Relaxed surfaces of CdMg3S4 (Pmn21)

Miller indices refer to the conventional cell with roughly a = 8.1 Å, b = 7.0 Å, c = 6.5 Å. A slab's termination, or an adsorbate's site, needn't be the most stable one. Unless it was free, the lattice is the bulk crystal's, which may come from another functional.

A (010) slab (4 Cd, 12 Mg and 16 S atoms), relaxed in r2SCAN+rVV10:
32
Lattice="6.5258 0 0 0 8.0895 0 0 0 26.0793" pbc="T T F"
S 0.746 0 7.113
S 0.623 4.045 7.054
Mg 2.994 0 7.683
Cd 2.913 4.045 7.768
Mg 0.059 2.014 8.236
Mg 0.059 6.075 8.236
S 4.116 1.972 8.46
S 4.116 6.117 8.46
S 0.882 2.074 10.602
S 0.882 6.015 10.602
Mg 3.322 2.014 10.79
Mg 3.322 6.076 10.79
Cd 0.082 0 11.811
Mg 0.077 4.045 11.786
S 4.15 4.045 11.846
S 4.052 0 11.948
S 0.789 4.045 14.132
S 0.887 0 14.233
Mg 3.34 0 14.293
Cd 3.345 4.045 14.268
Mg 0.059 2.031 15.289
Mg 0.059 6.058 15.289
S 4.145 1.971 15.478
S 4.145 6.119 15.478
S 0.853 2.073 17.619
S 0.853 6.017 17.619
Mg 3.322 2.03 17.844
Mg 3.322 6.059 17.844
Cd 6.176 0 18.311
Mg 6.257 4.045 18.397
S 3.886 0 19.025
S 4.009 4.045 18.966

A (010) slab (4 Cd, 12 Mg and 16 S atoms), relaxed in r2SCAN+rVV10:
32
Lattice="6.5258 0 0 0 8.0895 0 0 0 26.1116" pbc="T T F"
S 0.751 2.077 7.045
S 0.751 6.013 7.045
Mg 2.989 2.028 7.676
Mg 2.989 6.062 7.676
Mg 0.058 4.045 8.244
Cd 0.094 0 8.26
S 4.019 0 8.448
S 4.101 4.045 8.351
S 0.752 4.045 10.647
S 0.864 0 10.75
Mg 3.306 0 10.803
Cd 3.293 4.045 10.8
Mg 0.07 2.026 11.844
Mg 0.07 6.063 11.844
S 4.146 1.969 11.957
S 4.146 6.121 11.957
S 0.883 2.076 14.155
S 0.883 6.013 14.155
Mg 3.333 2.018 14.268
Mg 3.333 6.071 14.268
Cd 0.03 0 15.311
Mg 0.043 4.045 15.308
S 4.127 4.045 15.362
S 4.015 0 15.465
S 0.756 4.045 17.664
S 0.838 0 17.76
Mg 3.321 0 17.868
Cd 3.357 4.045 17.852
Mg 6.251 2.017 18.436
Mg 6.251 6.073 18.436
S 4.014 1.968 19.067
S 4.014 6.122 19.067

A (100) slab (4 Cd, 12 Mg and 16 S atoms), relaxed in r2SCAN+rVV10 with the first 16 atoms held:
32
Lattice="6.5258 0 0 0 7.0036 0 0 0 28.5913" pbc="T T F"
S 0.814 1.24 11.235
Mg 3.26 1.181 11.235
S 3.97 5.85 11.235
Cd 6.519 5.84 11.235
S 4.08 2.364 13.202
Mg 0.001 2.338 13.259
S 0.817 4.64 13.312
Mg 3.263 4.665 13.255
S 0.707 1.154 15.28
Cd 3.256 1.163 15.28
S 4.077 5.764 15.28
Mg 6.523 5.823 15.28
S 0.817 4.64 17.247
Mg 0.001 2.338 17.3
Mg 3.263 4.665 17.304
S 4.08 2.364 17.357
S 0.657 1.257 7.104
S 4.028 5.644 7.093
Mg 6.295 6.115 7.536
Cd 3.003 0.799 7.601
S 0.826 4.659 9.145
Mg 0.02 2.341 9.162
Mg 3.292 4.648 9.167
S 4.089 2.34 9.266
S 0.827 1.258 19.325
S 3.987 5.838 19.321
Mg 3.297 1.187 19.388
Cd 0.037 5.833 19.388
Mg 6.314 2.659 20.996
Mg 3.04 4.374 20.996
S 4.028 2.271 21.415
S 0.767 4.746 21.528

A (110) slab (4 Cd, 12 Mg and 16 S atoms), relaxed in r2SCAN+rVV10:
32
Lattice="6.5258 0 0 0 10.7 0 0 0 24.0811" pbc="T T F"
S 3.953 10 7.085
S 0.804 7.429 7.573
Cd 6.271 9.623 7.717
Mg 3.067 7.985 7.933
S 4.069 3.117 8.405
Mg 3.354 0.863 8.835
Mg 6.332 2.901 8.915
S 0.879 0.76 9.038
Mg 0.064 6.822 9.788
S 4.128 6.822 9.765
Mg 3.34 4.524 10.201
S 0.88 4.569 10.252
S 4.149 0.08 11.074
Mg 0.077 10.675 11.239
S 0.762 8.358 11.593
Cd 3.318 8.422 11.556
Cd 0.055 3.804 12.525
S 4.025 3.868 12.488
Mg 3.34 1.551 12.842
S 0.886 1.446 13.007
S 4.142 7.657 13.829
Mg 0.078 7.702 13.88
S 0.865 5.404 14.316
Mg 3.327 5.404 14.294
S 4.141 0.766 15.043
Mg 0.091 0.663 15.246
Mg 3.069 9.325 15.166
S 0.806 9.109 15.676
Mg 6.33 4.241 16.148
Cd 3.008 2.603 16.364
S 4.067 4.797 16.508
S 0.69 2.227 16.996

A (120) slab (8 Cd, 24 Mg and 32 S atoms), relaxed in r2SCAN+rVV10:
64
Lattice="6.5258 0 0 0 17.6298 0 0 0 26.6744" pbc="T T F"
S 0.783 15.236 7.109
S 4.06 0.09 7.403
Mg 3.051 15.599 7.589
S 0.799 4.505 7.826
Mg 6.338 17.264 7.801
S 3.956 7.082 8.173
Mg 3.06 4.904 8.371
Cd 6.301 6.573 8.645
S 0.679 11.5 8.633
Mg 0.082 13.817 8.938
S 4.132 14.012 9.068
Cd 2.986 11.803 9.275
S 0.86 0.933 9.548
Mg 3.325 0.96 9.522
Mg 0.054 3.234 9.734
S 4.117 3.261 9.796
Mg 3.302 7.918 10.332
S 0.851 7.917 10.479
Mg 0.047 10.24 10.575
S 4.128 10.181 10.771
S 0.871 14.754 11.134
Mg 3.322 14.891 11.225
Cd 0.055 17.134 11.496
S 4.023 17.214 11.473
S 0.758 4.181 11.909
Cd 3.313 4.179 12.039
S 4.131 6.577 12.231
Mg 0.057 6.502 12.31
S 0.876 11.157 12.718
Mg 3.319 11.112 12.885
Mg 0.069 13.436 13.031
S 4.138 13.424 12.997
Mg 3.332 0.482 13.644
S 0.875 0.494 13.678
Mg 0.056 2.805 13.789
S 4.139 2.761 13.956
S 0.868 7.341 14.443
Mg 3.32 7.416 14.365
Cd 0.05 9.739 14.635
S 4.021 9.737 14.765
S 0.76 14.334 15.202
Cd 3.318 14.414 15.179
Mg 0.059 16.657 15.449
S 4.134 16.794 15.541
S 0.865 3.737 15.903
Mg 3.309 3.678 16.099
S 4.114 6 16.195
Mg 0.039 6 16.342
S 0.854 10.657 16.879
Mg 3.317 10.684 16.94
S 4.122 12.985 17.126
Mg 0.062 12.958 17.152
Cd 6.248 2.114 17.399
S 0.87 17.536 17.606
Mg 3.345 0.101 17.737
S 3.942 2.418 18.041
Cd 3.038 7.345 18.029
Mg 6.323 9.014 18.304
S 0.693 6.836 18.502
S 4.062 9.413 18.848
Mg 3.075 14.284 18.874
Mg 6.314 15.949 19.085
S 0.797 13.828 19.271
S 4.046 16.312 19.565
